Relaxed structures from a DFT study of the aqueous half-reaction [RuF(OH)3(H2O)2] + H⁺ + e⁻ ⇌ [RuF(OH)2(H2O)3]

They can include metastable forms and fragments. Learned potentials proposed many of the starting structures.

A dissolved species (1 F, 8 H, 5 O and 1 Ru atoms, doublet), relaxed in B3LYP-D4 in a continuum of water:
15
pbc="F F F"
Ru -0.174 -0.005 0.131
F -0.831 -0.963 1.801
O 1.648 -1.156 0.401
O -1.829 1.029 0.02
O 0.613 0.778 -1.506
O 0.637 1.518 1.36
O -0.926 -1.553 -1.102
H 2.452 -0.619 0.494
H 1.835 -1.78 -0.321
H -2.464 0.585 -0.565
H 1.072 1.608 -1.306
H 0.163 2.363 1.264
H 0.555 1.288 2.302
H -1.857 -1.775 -0.927
H -0.892 -1.317 -2.046

A dissolved species (1 F, 8 H, 5 O and 1 Ru atoms, doublet), relaxed in B3LYP-D4 in a continuum of water:
15
pbc="F F F"
Ru 0.13 0.233 0.014
F 0.256 2.186 -0.537
O 1.485 -0.264 -1.54
O -1.252 0.759 1.528
O -0.205 -1.656 0.492
O 1.675 0.428 1.196
O -1.526 0.125 -1.387
H 2.404 -0.068 -1.284
H 0.366 -2.262 -0.007
H 1.388 0.701 2.081
H -1.355 0.057 2.195
H -2.392 0.007 -0.963
H -1.458 -0.591 -2.041
H -1.002 1.555 2.028
H 1.485 -1.208 -1.774

A dissolved species (1 F, 8 H, 5 O and 1 Ru atoms, doublet), relaxed in B3LYP-D4 in a continuum of water:
15
pbc="F F F"
Ru -0.197 -0.184 -0.085
F 0.251 -1.944 -0.996
O -2.109 -0.581 -0.145
O 1.954 0.114 -0.011
O -0.107 -1.163 1.791
O -0.425 1.594 0.754
O -0.324 0.8 -1.957
H -2.499 -0.197 -0.947
H 2.257 0.935 -0.435
H 2.323 0.137 0.888
H -0.978 -1.207 2.223
H 0.17 -2.09 1.686
H -0.451 1.519 1.72
H -0.205 1.762 -1.881
H 0.34 0.506 -2.603

A dissolved species (1 F, 8 H, 5 O and 1 Ru atoms, doublet), relaxed in B3LYP-D4 in a continuum of water:
15
pbc="F F F"
Ru -0.292 -0.025 -0.255
F -1.29 -1.787 -0.44
O -1.277 0.29 1.588
O 0.857 1.567 -0.017
O 1.265 -1.217 0.679
O 0.622 -0.292 -2.154
O -1.724 0.944 -1.166
H 2.122 -1.174 0.222
H 1.107 -1.13 -2.242
H -1.686 -0.523 1.932
H -2.366 1.265 -0.512
H 0.629 2.048 0.794
H -0.697 0.609 2.301
H 1.453 -0.98 1.603
H 1.279 0.404 -2.334

A dissolved species with 12 outer waters (1 F, 32 H, 17 O and 1 Ru atoms, doublet), relaxed in B3LYP-D4 in a continuum of water:
51
pbc="F F F"
Ru -0.447 -0.016 0.746
F -0.674 -1.497 2.185
O 1.523 -0.726 0.559
O -2.258 0.649 1.167
O -0.131 1.252 -0.747
O 0.351 1.31 2.188
O -1.209 -1.375 -0.701
H 2.2 -0.041 0.306
H 1.685 -1.57 0.054
H -2.947 0.153 0.696
H 0.452 2.002 -0.516
H 0.045 2.25 2.104
H 0.102 0.998 3.094
H -2.113 -1.076 -1.004
H -0.663 -1.302 -1.511
O 1.814 -3.14 -0.514
H 1.503 -3.145 -1.453
H 1.085 -3.517 0.039
O 1.611 3.448 -0.071
H 1.682 4.147 -0.737
H 0.944 3.759 0.588
O 1.1 -2.881 -3.133
H 0.301 -3.362 -3.397
H 0.823 -1.935 -3.082
O -2.34 2.077 -1.949
H -1.47 1.795 -1.534
H -2.126 2.349 -2.853
O 3.246 1.223 -0.072
H 3.94 1.326 0.598
H 2.717 2.054 -0.025
O -0.388 3.863 1.72
H -0.479 4.518 2.428
H -1.296 3.737 1.319
O -0.114 -3.917 1.269
H -0.371 -3.028 1.621
H -0.925 -4.278 0.882
O -0.45 -0.071 4.382
H -0.555 -0.762 3.682
H 0.273 -0.384 4.947
O -3.544 -0.327 -1.468
H -3.202 0.558 -1.757
H -3.971 -0.714 -2.248
O 0.358 -0.241 -2.871
H -0.273 0.063 -3.541
H 0.256 0.398 -2.104
O -2.74 3.195 0.669
H -2.595 2.228 0.904
H -2.695 3.175 -0.306
O 4.312 -4.201 -0.081
H 4.252 -5.157 -0.224
H 3.398 -3.865 -0.246

A dissolved species (1 F, 7 H, 5 O and 1 Ru atoms, triplet), relaxed in B3LYP-D4 in a continuum of water:
14
pbc="F F F"
Ru 0.154 0.184 -0.295
F 2.062 0.539 -0.508
O -0.187 0.459 -2.17
O 0.613 -1.859 -0.747
O -0.258 2.033 0.012
O -1.613 -0.412 0.144
O 0.682 -0.196 1.783
H -0.419 1.392 -2.317
H 0.202 -2.193 -1.564
H 0.395 -2.503 -0.052
H -0.227 2.239 0.962
H -2.249 0.32 0.197
H 0.899 0.608 2.286
H -0.054 -0.611 2.268

A dissolved species (1 F, 5 H, 4 O and 1 Ru atoms, singlet), relaxed in B3LYP-D4 in a continuum of water:
11
pbc="F F F"
Ru -0.097 -0.077 0.188
F -1.232 -0.158 1.826
O 0.919 1.262 0.957
O -1.589 0.352 -0.814
O 0.362 -1.848 0.443
O 1.128 -0.018 -1.552
H 0.572 1.464 1.849
H -2.372 0.392 -0.23
H -0.084 -2.185 1.246
H 1.771 0.713 -1.538
H 0.621 0.104 -2.375

A dissolved species (1 F, 7 H, 5 O and 1 Ru atoms, singlet), relaxed in B3LYP-D4 in a continuum of water:
14
pbc="F F F"
Ru -0.297 0.32 0.264
F -1.7 1.374 -0.692
O -1.384 -1.23 0.166
O 1.045 1.479 -0.406
O 0.365 -0.686 -1.695
O -0.819 1.125 1.845
O 1.175 -0.772 1.349
H 0.277 -1.652 -1.64
H 2.084 -0.584 1.054
H -1.551 1.745 1.659
H 1.305 -0.514 -1.875
H 0.637 2.152 -0.982
H 1.072 -1.736 1.264
H -2.208 -1.021 -0.31

A dissolved species (1 F, 7 H, 5 O and 1 Ru atoms, singlet), relaxed in B3LYP-D4 in a continuum of water:
14
pbc="F F F"
Ru -0.212 0.295 0.294
F -1.736 1.134 -0.689
O -1.217 -1.303 0.482
O 1.001 1.429 -0.621
O 0.471 -0.982 -1.492
O -0.688 1.279 1.785
O 1.397 -0.558 1.402
H 0.7 -0.432 -2.259
H 2.261 -0.416 0.976
H -1.47 1.825 1.572
H -0.237 -1.576 -1.795
H 0.507 2.014 -1.224
H 1.316 -1.523 1.499
H -2.093 -1.186 0.071

A dissolved species with 12 outer waters (1 F, 31 H, 17 O and 1 Ru atoms, triplet), relaxed in B3LYP-D4 in a continuum of water:
50
pbc="F F F"
Ru 0.945 0.767 -0.792
F 2.769 1.051 -1.482
O 0.188 0.971 -2.576
O 1.215 -1.269 -1.235
O 0.698 2.659 -0.471
O -0.737 0.287 -0.006
O 1.839 0.516 1.093
H -0.215 1.849 -2.682
H 0.473 -1.641 -1.773
H 1.384 -1.809 -0.415
H 1.093 2.919 0.378
H -1.075 0.949 0.643
H 1.298 0.927 1.833
H 1.925 -0.461 1.282
O -1.843 3.698 -0.361
H -2.333 3.35 -1.143
H -0.921 3.363 -0.475
O 4.93 -0.137 -0.383
H 4.13 0.272 -0.787
H 5.601 -0.121 -1.081
O 4.649 -2.537 0.911
H 4.782 -1.703 0.394
H 4.901 -3.253 0.307
O -3.888 -0.119 1.201
H -3.228 -0.815 1.405
H -3.835 -0.065 0.225
O 1.98 -2.133 1.131
H 1.462 -2.621 1.816
H 2.924 -2.431 1.144
O -0.878 -1.489 -2.953
H -0.608 -0.538 -3.02
H -0.694 -1.875 -3.822
O -1.653 -1.924 1.265
H -1.204 -1.188 0.775
H -1.892 -2.566 0.579
O 0.365 1.692 2.957
H 0.276 1.189 3.781
H -0.551 1.774 2.599
O -2.092 1.979 1.748
H -2.822 1.33 1.614
H -2.158 2.645 1.017
O -2.961 0.064 -1.52
H -2.759 -0.63 -2.171
H -2.108 0.158 -1.02
O 0.186 -3.141 2.908
H 0.024 -4.096 2.892
H -0.536 -2.746 2.358
O -3.215 2.591 -2.515
H -3.132 1.642 -2.246
H -2.699 2.668 -3.331

A dissolved species (1 F, 8 H, 5 O and 1 Ru atoms, doublet), relaxed in B3LYP-D4 in a continuum of water:
15
pbc="F F F"
Ru -0.063 -0.168 -0.13
F -1.725 -1.235 -0.612
O 1.015 -1.19 -1.401
O 0.372 -1.489 1.466
O -0.526 1.194 -1.684
O 1.449 0.936 0.508
O -1.377 0.945 1.194
H 1.45 -1.932 -0.953
H 1.236 -1.299 1.87
H 0.415 -2.424 1.198
H -1.368 0.959 -2.113
H 0.133 1.183 -2.4
H 1.568 1.717 -0.054
H -1.121 0.912 2.131
H -1.459 1.89 0.981

A dissolved species (1 F, 8 H, 5 O and 1 Ru atoms, doublet), relaxed in B3LYP-D4 in a continuum of water:
15
pbc="F F F"
Ru -0.176 0.187 0.004
F -0.599 1.912 -0.984
O -0.251 1.199 1.867
O 1.902 0.791 -0.192
O -0.034 -0.796 -1.863
O 0.429 -1.416 0.993
O -2.078 -0.229 0.177
H -0.149 0.584 2.614
H -1.105 1.641 2.018
H 2.36 0.928 0.655
H 2.455 0.163 -0.687
H -0.373 -1.708 -1.851
H -0.54 -0.342 -2.558
H 0.539 -2.175 0.4
H -2.381 -0.737 -0.592

A dissolved species (1 F, 8 H, 5 O and 1 Ru atoms, doublet), relaxed in B3LYP-D4 in a continuum of water:
15
pbc="F F F"
Ru -0.256 -0.015 -0.202
F -0.522 0.524 -2.145
O -0.844 1.926 0.406
O 1.797 0.644 -0.484
O 0.285 -1.96 -0.848
O -2.101 -0.643 -0.076
O 0.173 -0.387 1.693
H -2.679 0.085 0.202
H 0.723 -2.498 -0.165
H 2.062 1.377 0.095
H 0.443 -1.308 1.83
H -0.5 2.639 -0.159
H -0.548 2.143 1.307
H 2.463 -0.05 -0.343
H -0.497 -2.477 -1.111

A dissolved species (1 F, 8 H, 5 O and 1 Ru atoms, doublet), relaxed in B3LYP-D4 in a continuum of water:
15
pbc="F F F"
Ru 0.055 -0.002 0.308
F 0.492 -1.619 1.461
O 1.934 -0.22 -0.639
O -0.869 -1.437 -1.038
O -1.818 0.219 1.28
O -0.509 1.441 -0.923
O 0.86 1.205 1.616
H 2.265 -1.134 -0.609
H 1.801 1.325 1.412
H -0.531 -1.409 -1.949
H -1.745 0.197 2.25
H 0.194 1.671 -1.549
H 1.939 0.028 -1.579
H -2.234 1.074 1.075
H -1.833 -1.338 -1.116

A dissolved species with 12 outer waters (1 F, 32 H, 17 O and 1 Ru atoms, doublet), relaxed in B3LYP-D4 in a continuum of water:
51
pbc="F F F"
Ru -0.374 -0.251 -0.575
F -0.076 -1.767 0.834
O 1.131 -1.011 -1.842
O -1.792 -1.539 -1.414
O -1.953 0.518 0.601
O -0.725 1.172 -1.895
O 0.985 0.854 0.375
H 2.004 -1.114 -1.371
H 1.867 0.466 0.248
H -1.43 -2.165 -2.078
H -1.82 0.293 1.556
H -0.014 1.197 -2.555
H 0.869 -1.893 -2.204
H -2.003 1.508 0.506
H -2.691 -1.201 -1.705
O -1.901 3.046 -0.217
H -1.358 2.624 -0.921
H -1.285 3.631 0.283
O 0.815 1.358 2.94
H 0.739 2.312 3.092
H 0.868 1.229 1.942
O 2.767 -0.309 3.864
H 2.497 -0.636 4.735
H 2.08 0.359 3.616
O -4.144 -0.565 -2.106
H -3.847 0.264 -2.568
H -4.608 -1.086 -2.779
O -0.087 -3.295 -2.617
H 0.025 -3.909 -3.357
H -0.032 -3.828 -1.781
O -0.056 -4.269 -0.102
H -0.059 -3.361 0.288
H 0.767 -4.674 0.21
O 2.392 -2.176 1.848
H 2.521 -1.544 2.595
H 1.468 -2.029 1.544
O 3.338 -0.969 -0.356
H 3.12 -1.473 0.475
H 4.202 -1.289 -0.655
O -3.034 1.658 -3.15
H -2.867 1.589 -4.102
H -2.152 1.48 -2.715
O 1.683 3.314 -0.439
H 2.625 3.364 -0.222
H 1.406 2.392 -0.177
O -1.211 -0.524 2.997
H -0.528 0.164 3.164
H -0.769 -1.141 2.376
O -0.07 4.65 1.136
H 0.048 4.347 2.049
H 0.67 4.228 0.628
